Relaxed surfaces of InNi3 (Pm-3m)

Miller indices refer to the conventional cell with roughly a = 3.7 Å. A slab's termination, or an adsorbate's site, needn't be the most stable one. Unless it was free, the lattice is the bulk crystal's, which may come from another functional.

A (111) slab (5 In and 15 Ni atoms, net moment 6 μB), relaxed in r2SCAN:
20
Lattice="5.2306 0 0 2.6153 4.5298 0 0 0 22.8815" pbc="T T F"
In 0 0 6.921
Ni 2.615 0.066 7.308
Ni 1.365 2.232 7.308
Ni 3.866 2.232 7.308
Ni 1.272 0.734 9.292
Ni 3.959 0.734 9.292
In 5.231 3.02 9.346
Ni 2.615 3.061 9.292
In 2.615 1.51 11.441
Ni 5.231 1.51 11.441
Ni 3.923 3.775 11.441
Ni 6.538 3.775 11.441
In 0 0 13.535
Ni 3.959 2.286 13.589
Ni 6.502 2.286 13.589
Ni 5.231 4.488 13.589
Ni 1.365 0.788 15.573
Ni 3.866 0.788 15.573
Ni 2.615 2.954 15.573
In 5.231 3.02 15.961

A (110) slab (8 In and 24 Ni atoms, net moment 9 μB), relaxed in r2SCAN:
32
Lattice="5.2306 0 0 0 7.3972 0 0 0 24.8012" pbc="T T F"
Ni 1.368 5.548 7.524
Ni 3.862 5.548 7.524
In 0 0.207 8.272
In 0 3.491 8.272
Ni 2.615 3.755 8.579
Ni 2.615 7.341 8.579
Ni 1.319 1.849 9.785
Ni 3.912 1.849 9.785
Ni 1.24 5.548 9.832
Ni 3.991 5.548 9.832
Ni 0 3.704 11.032
Ni 0 7.392 11.032
In 2.615 3.701 11.139
In 2.615 7.395 11.139
Ni 1.3 1.849 12.386
Ni 3.93 1.849 12.386
Ni 1.315 5.548 12.415
Ni 3.916 5.548 12.415
In 0 0.003 13.662
In 0 3.696 13.662
Ni 2.615 0.005 13.769
Ni 2.615 3.693 13.769
Ni 1.375 1.849 14.969
Ni 3.855 1.849 14.969
Ni 1.296 5.548 15.017
Ni 3.934 5.548 15.017
Ni 0 0.056 16.222
Ni 0 3.642 16.222
In 2.615 3.906 16.529
In 2.615 7.19 16.529
Ni 1.247 1.849 17.277
Ni 3.984 1.849 17.277

A (221) slab (18 In and 54 Ni atoms, net moment 20.4 μB), relaxed in r2SCAN:
72
Lattice="5.2306 0 0 0 15.6918 0 0 0 25.4358" pbc="T T F"
Ni 1.201 1.092 7.423
Ni 4.03 1.092 7.423
In 2.615 14.6 7.496
In 0 7.071 7.699
Ni 0 14.758 7.918
Ni 2.615 6.974 7.998
Ni 1.222 4.914 8.565
Ni 4.009 4.914 8.565
Ni 1.349 12.614 8.573
Ni 3.881 12.614 8.573
In 2.615 2.742 8.798
In 0 10.4 8.751
Ni 0 2.703 8.933
Ni 2.615 10.53 9.122
Ni 1.373 0.404 9.622
Ni 3.857 0.404 9.622
Ni 1.287 8.32 9.646
Ni 3.944 8.32 9.646
Ni 2.615 13.978 10.229
Ni 0 6.192 10.296
In 0 13.955 10.329
In 2.615 6.156 10.376
Ni 1.315 3.911 10.837
Ni 3.915 3.911 10.837
Ni 1.273 11.713 10.867
Ni 3.958 11.713 10.867
In 0 1.717 11.408
Ni 2.615 1.758 11.375
Ni 0 9.597 11.464
In 2.615 9.555 11.529
Ni 1.322 15.269 12.108
Ni 3.908 15.269 12.108
Ni 1.284 7.437 12.178
Ni 3.946 7.437 12.178
In 0 5.231 12.718
Ni 2.615 5.231 12.718
Ni 0 13.077 12.718
In 2.615 13.077 12.718
Ni 1.284 3.025 13.257
Ni 3.946 3.025 13.257
Ni 1.322 10.884 13.327
Ni 3.908 10.884 13.327
In 2.615 0.906 13.907
Ni 0 0.864 13.972
In 0 8.744 14.028
Ni 2.615 8.703 14.061
Ni 1.315 6.551 14.599
Ni 3.915 6.551 14.599
Ni 1.273 14.44 14.568
Ni 3.958 14.44 14.568
Ni 0 4.269 15.14
In 2.615 4.306 15.06
In 0 12.198 15.107
Ni 2.615 12.175 15.207
Ni 1.287 2.142 15.79
Ni 3.944 2.142 15.79
Ni 1.373 10.058 15.814
Ni 3.857 10.058 15.814
Ni 2.615 15.623 16.314
Ni 0 7.759 16.503
In 2.615 7.719 16.638
In 0 0.061 16.684
Ni 1.222 5.548 16.871
Ni 4.009 5.548 16.871
Ni 1.349 13.539 16.863
Ni 3.881 13.539 16.863
Ni 2.615 3.488 17.438
Ni 0 11.395 17.518
In 0 3.39 17.736
In 2.615 11.553 17.94
Ni 1.201 9.37 18.013
Ni 4.03 9.37 18.013

A (211) slab (14 In and 42 Ni atoms, net moment 16.5 μB), relaxed in r2SCAN:
56
Lattice="5.2306 0 0 0 12.8123 0 0 0 24.9096" pbc="T T F"
Ni 1.235 0.017 7.433
Ni 3.995 0.017 7.433
In 0 2.275 7.638
In 0 8.628 7.835
Ni 2.615 2.112 8.073
Ni 2.615 8.862 8.227
Ni 1.283 10.739 8.73
Ni 3.947 10.739 8.73
Ni 1.364 4.153 8.772
Ni 3.867 4.153 8.772
In 2.615 6.404 9.127
Ni 0 0.062 9.509
Ni 0 6.432 9.465
In 2.615 12.796 9.562
Ni 1.27 2.13 10.181
Ni 3.961 2.13 10.181
Ni 1.282 8.503 10.192
Ni 3.949 8.503 10.192
In 0 4.289 10.944
Ni 2.615 4.322 10.918
Ni 2.615 10.649 10.986
In 0 10.671 11.003
Ni 1.344 6.419 11.621
Ni 3.886 6.419 11.621
Ni 1.312 12.805 11.758
Ni 3.919 12.805 11.758
Ni 0 2.135 12.455
In 2.615 2.135 12.455
Ni 0 8.542 12.455
In 2.615 8.542 12.455
Ni 1.312 4.278 13.151
Ni 3.919 4.278 13.151
Ni 1.344 10.664 13.288
Ni 3.886 10.664 13.288
In 0 6.412 13.907
Ni 2.615 6.435 13.924
In 0 12.794 13.966
Ni 2.615 12.761 13.992
Ni 1.27 2.141 14.729
Ni 3.961 2.141 14.729
Ni 1.282 8.58 14.718
Ni 3.949 8.58 14.718
In 2.615 4.287 15.348
Ni 0 4.209 15.4
Ni 0 10.651 15.445
In 2.615 10.679 15.783
Ni 1.364 0.118 16.138
Ni 3.867 0.118 16.138
Ni 1.283 6.344 16.18
Ni 3.947 6.344 16.18
Ni 2.615 8.221 16.683
Ni 2.615 2.159 16.837
In 0 8.455 17.075
In 0 1.996 17.272
Ni 1.235 4.254 17.477
Ni 3.995 4.254 17.477
